Relaxed structures: Pnma Fe3C(011) on P41212 MgAs4(100)

2 cells of Fe3C(011) on 1 of MgAs4(100), with [100] along [010]; the film is strained by +4.5% and −0.3% in the plane and −2.3% along its normal. The learned potential PET-MAD placed the film on the substrate, for up to three pairs of terminations. DFT then relaxed up to 6 Å on each side of the interface, with the rest of the substrate held and the rest of the film rigid, and the same atoms of each slab alone.

The interface (72 As, 32 C, 96 Fe and 18 Mg atoms), relaxed in r2SCAN+rVV10:
218
Lattice="5.4005 0 0 0 15.8457 0 0 0 53.76" pbc="T T F"
As 3.163 13.802 7.218
Mg 1.707 11.593 7.421
As 2.862 9.39 7.938
As 4.816 12.487 8.421
As 0.354 0.22 8.461
As 2.418 14.98 9.224
Mg 1.173 8.073 9.482
As 5.264 2.165 9.589
As 3.48 10.894 9.763
As 4.889 5.956 9.902
As 0.485 13.808 10.202
As 1.848 3.292 10.445
As 0.074 10.016 10.839
As 3.167 7.163 11.111
Mg 4.325 0.043 11.194
As 0.377 4.742 11.806
Mg 1.678 11.896 11.83
As 2.805 1.98 12.247
As 4.465 8.673 12.556
As 3.265 13.885 12.7
As 2.162 5.942 12.943
As 0.946 0.746 13.18
As 2.577 9.904 13.358
As 5.04 12.63 13.765
Mg 3.766 3.961 13.886
Mg 1.066 7.923 14.454
As 2.34 15.1 14.574
As 5.277 1.98 14.982
As 3.646 11.138 15.159
As 4.862 5.942 15.396
As 0.538 13.865 15.643
As 1.754 3.215 15.88
As 0.124 9.903 16.058
As 3.061 7.177 16.466
Mg 4.334 0 16.586
Mg 1.634 11.884 17.154
As 0.361 4.708 17.274
As 2.824 1.981 17.682
As 4.455 8.669 17.86
As 3.238 13.865 18.096
As 2.162 5.942 18.344
As 0.946 0.746 18.581
As 2.577 9.904 18.758
As 5.04 12.63 19.166
Mg 3.766 3.961 19.286
Mg 1.066 7.923 19.854
As 2.34 15.1 19.974
As 5.277 1.98 20.382
As 3.646 11.138 20.56
As 4.862 5.942 20.797
As 0.538 13.865 21.044
As 1.754 3.215 21.281
As 0.124 9.903 21.459
As 3.061 7.177 21.866
Mg 4.334 0 21.987
Mg 1.634 11.884 22.554
As 0.361 4.708 22.675
As 2.824 1.981 23.082
As 4.455 8.669 23.26
As 3.238 13.865 23.497
As 2.162 5.942 23.744
As 0.946 0.746 23.981
As 2.577 9.904 24.159
As 5.04 12.63 24.566
Mg 3.766 3.961 24.687
Mg 1.066 7.923 25.255
As 2.34 15.1 25.375
As 5.277 1.98 25.783
As 3.646 11.138 25.96
As 4.761 5.965 26.2
As 0.584 13.814 26.447
As 1.742 3.26 26.622
As 0.056 9.847 26.926
As 2.941 7.182 27.302
Mg 4.4 15.798 27.355
As 0.366 4.753 28.03
Mg 1.697 11.712 27.974
As 2.765 1.972 28.409
As 4.396 8.544 28.714
As 3.207 13.801 28.818
As 0.866 0.778 29.304
As 1.933 6.121 29.262
Mg 3.641 4.166 29.578
As 5.09 12.598 29.729
As 2.521 9.687 29.809
As 2.613 15.446 30.505
As 4.168 10.824 31.138
Mg 4.885 0.825 31.563
As 0.136 13.819 31.747
As 4.697 4.547 31.981
Fe 1.767 7.495 32.517
Fe 1.828 15.058 32.735
Fe 2.591 3.156 32.759
Fe 2.455 11.267 32.762
C 1.456 1.609 33.202
C 2.607 5.848 33.175
C 1.496 9.589 33.2
Fe 4.328 6.774 33.278
Fe 5.22 10.621 33.29
Fe 5.261 2.733 33.442
C 2.724 13.419 33.405
Fe 4.263 14.567 33.526
Fe 0.989 5.004 33.746
Fe 3.275 8.99 33.808
Fe 3.212 0.971 33.864
Fe 0.916 12.827 33.851
Fe 0.521 8.373 34.34
Fe 0.477 0.454 34.398
Fe 3.657 4.549 34.378
Fe 3.624 12.226 34.618
Fe 1.697 2.716 35.011
Fe 2.495 6.722 34.951
Fe 1.637 10.548 35.024
Fe 2.454 14.547 35.089
C 0.056 3.992 35.289
C 4.152 7.919 35.263
C 4.099 15.786 35.343
C 0.109 11.818 35.387
Fe 4.353 2.239 35.605
Fe 5.229 6.199 35.574
Fe 4.432 10.081 35.643
Fe 5.226 14.084 35.669
Fe 1.705 4.748 36.327
Fe 2.492 0.75 36.383
Fe 2.521 8.651 36.369
Fe 1.677 12.582 36.411
C 2.804 10.897 36.64
C 2.764 3.015 36.718
C 1.429 6.946 36.689
C 1.406 14.9 36.74
Fe 5.196 0.312 37.025
Fe 4.371 4.27 36.992
Fe 5.222 8.199 37.016
Fe 4.387 12.155 37.045
Fe 0.963 2.408 37.512
Fe 3.23 6.36 37.512
Fe 0.974 10.311 37.505
Fe 3.233 14.279 37.505
Fe 3.652 1.949 38.152
Fe 0.538 5.911 38.152
Fe 3.652 9.872 38.152
Fe 0.538 13.833 38.152
Fe 1.691 0.1 38.65
Fe 2.499 4.062 38.65
Fe 1.691 8.023 38.65
Fe 2.499 11.985 38.65
C 0.069 1.366 38.972
C 4.121 5.327 38.972
C 0.069 9.289 38.972
C 4.121 13.25 38.972
Fe 5.2 3.609 39.286
Fe 4.391 7.571 39.286
Fe 5.2 11.532 39.286
Fe 4.391 15.494 39.286
Fe 1.691 2.114 40.023
Fe 2.499 6.076 40.023
Fe 1.691 10.037 40.023
Fe 2.499 13.998 40.023
C 2.769 0.396 40.337
C 1.421 4.357 40.337
C 2.769 8.319 40.337
C 1.421 12.28 40.337
Fe 4.391 1.662 40.659
Fe 5.2 5.623 40.659
Fe 4.391 9.585 40.659
Fe 5.2 13.546 40.659
Fe 3.239 3.774 41.157
Fe 0.952 7.736 41.157
Fe 3.239 11.697 41.157
Fe 0.952 15.659 41.157
Fe 0.538 3.325 41.79
Fe 3.652 7.286 41.79
Fe 0.538 11.247 41.79
Fe 3.652 15.209 41.79
Fe 2.499 1.476 42.288
Fe 1.691 5.437 42.288
Fe 2.499 9.399 42.288
Fe 1.691 13.36 42.288
C 4.121 2.742 42.61
C 0.069 6.703 42.61
C 4.121 10.664 42.61
C 0.069 14.626 42.61
Fe 5.2 1.023 42.924
Fe 4.391 4.985 42.924
Fe 5.2 8.946 42.924
Fe 4.391 12.908 42.924
Fe 2.499 3.49 43.661
Fe 1.691 7.451 43.661
Fe 2.499 11.413 43.661
Fe 1.691 15.374 43.661
C 1.421 1.771 43.975
C 2.769 5.733 43.975
C 1.421 9.694 43.975
C 2.769 13.656 43.975
Fe 5.2 3.037 44.297
Fe 4.391 6.999 44.297
Fe 5.2 10.96 44.297
Fe 4.391 14.921 44.297
Fe 3.239 1.189 44.795
Fe 0.952 5.15 44.795
Fe 3.239 9.111 44.795
Fe 0.952 13.073 44.795
Fe 0.538 0.739 45.428
Fe 3.652 4.7 45.428
Fe 0.538 8.662 45.428
Fe 3.652 12.623 45.428
Fe 1.691 2.851 45.926
Fe 2.499 6.813 45.926
Fe 1.691 10.774 45.926
Fe 2.499 14.736 45.926
C 4.121 0.156 46.248
C 0.069 4.117 46.248
C 4.121 8.079 46.248
C 0.069 12.04 46.248
Fe 4.391 2.399 46.562
Fe 5.2 6.36 46.562
Fe 4.391 10.322 46.562
Fe 5.2 14.283 46.562

The strained slab of Pnma Fe3C(011) alone (32 C and 96 Fe atoms), relaxed in r2SCAN+rVV10:
128
Lattice="5.4005 0 0 0 15.8457 0 0 0 26.88" pbc="T T F"
Fe 2.442 3.282 6.558
Fe 1.665 7.245 6.558
Fe 2.442 11.205 6.558
Fe 1.665 15.168 6.558
C 1.466 1.587 6.943
C 2.642 5.549 6.943
C 1.466 9.51 6.943
C 2.642 13.472 6.943
Fe 5.198 2.693 7.147
Fe 4.311 6.655 7.147
Fe 5.198 10.616 7.147
Fe 4.311 14.578 7.147
Fe 3.2 0.983 7.625
Fe 0.908 4.944 7.624
Fe 3.2 8.906 7.625
Fe 0.908 12.867 7.624
Fe 0.457 0.458 8.2
Fe 3.651 4.42 8.2
Fe 0.457 8.381 8.2
Fe 3.651 12.343 8.2
Fe 1.638 2.667 8.789
Fe 2.47 6.629 8.789
Fe 1.638 10.59 8.789
Fe 2.47 14.551 8.789
C 0.018 3.923 9.105
C 4.09 7.884 9.106
C 0.018 11.846 9.105
C 4.09 15.807 9.106
Fe 4.334 2.184 9.411
Fe 5.174 6.146 9.41
Fe 4.334 10.107 9.411
Fe 5.174 14.069 9.41
Fe 2.454 0.701 10.171
Fe 1.653 4.662 10.17
Fe 2.454 8.624 10.171
Fe 1.653 12.585 10.17
C 2.734 2.949 10.486
C 1.374 6.91 10.485
C 2.734 10.871 10.486
C 1.374 14.833 10.485
Fe 5.165 0.241 10.811
Fe 4.342 4.202 10.811
Fe 5.165 8.164 10.811
Fe 4.342 12.125 10.811
Fe 0.925 2.337 11.296
Fe 3.183 6.298 11.296
Fe 0.925 10.26 11.296
Fe 3.183 14.221 11.296
Fe 3.611 1.893 11.937
Fe 0.497 5.854 11.937
Fe 3.611 9.816 11.937
Fe 0.497 13.777 11.937
Fe 1.65 0.044 12.435
Fe 2.458 4.005 12.435
Fe 1.65 7.967 12.435
Fe 2.458 11.928 12.435
C 0.028 1.31 12.758
C 4.08 5.271 12.758
C 0.028 9.233 12.758
C 4.08 13.194 12.758
Fe 5.158 3.553 13.072
Fe 4.35 7.514 13.072
Fe 5.158 11.476 13.072
Fe 4.35 15.437 13.072
Fe 1.65 2.058 13.808
Fe 2.458 6.019 13.808
Fe 1.65 9.981 13.808
Fe 2.458 13.942 13.808
C 2.728 0.34 14.122
C 1.38 4.301 14.122
C 2.728 8.262 14.122
C 1.38 12.224 14.122
Fe 4.35 1.605 14.445
Fe 5.158 5.567 14.445
Fe 4.35 9.528 14.445
Fe 5.158 13.49 14.445
Fe 3.197 3.718 14.943
Fe 0.91 7.68 14.943
Fe 3.197 11.641 14.943
Fe 0.91 15.602 14.943
Fe 0.497 3.268 15.575
Fe 3.611 7.23 15.575
Fe 0.497 11.191 15.575
Fe 3.611 15.153 15.575
Fe 2.458 1.42 16.073
Fe 1.65 5.381 16.073
Fe 2.458 9.342 16.073
Fe 1.65 13.304 16.073
C 4.08 2.685 16.395
C 0.028 6.647 16.395
C 4.08 10.608 16.395
C 0.028 14.57 16.395
Fe 5.158 0.967 16.71
Fe 4.35 4.929 16.71
Fe 5.158 8.89 16.71
Fe 4.35 12.851 16.71
Fe 2.458 3.433 17.446
Fe 1.65 7.395 17.446
Fe 2.458 11.356 17.446
Fe 1.65 15.318 17.446
C 1.38 1.715 17.76
C 2.728 5.677 17.76
C 1.38 9.638 17.76
C 2.728 13.599 17.76
Fe 5.158 2.981 18.083
Fe 4.35 6.942 18.083
Fe 5.158 10.904 18.083
Fe 4.35 14.865 18.083
Fe 3.197 1.132 18.581
Fe 0.91 5.094 18.581
Fe 3.197 9.055 18.581
Fe 0.91 13.016 18.581
Fe 0.497 0.682 19.213
Fe 3.611 4.644 19.213
Fe 0.497 8.605 19.213
Fe 3.611 12.567 19.213
Fe 1.65 2.795 19.711
Fe 2.458 6.756 19.711
Fe 1.65 10.718 19.711
Fe 2.458 14.679 19.711
C 4.08 0.099 20.034
C 0.028 4.061 20.034
C 4.08 8.022 20.034
C 0.028 11.984 20.034
Fe 4.35 2.343 20.348
Fe 5.158 6.304 20.348
Fe 4.35 10.265 20.348
Fe 5.158 14.227 20.348
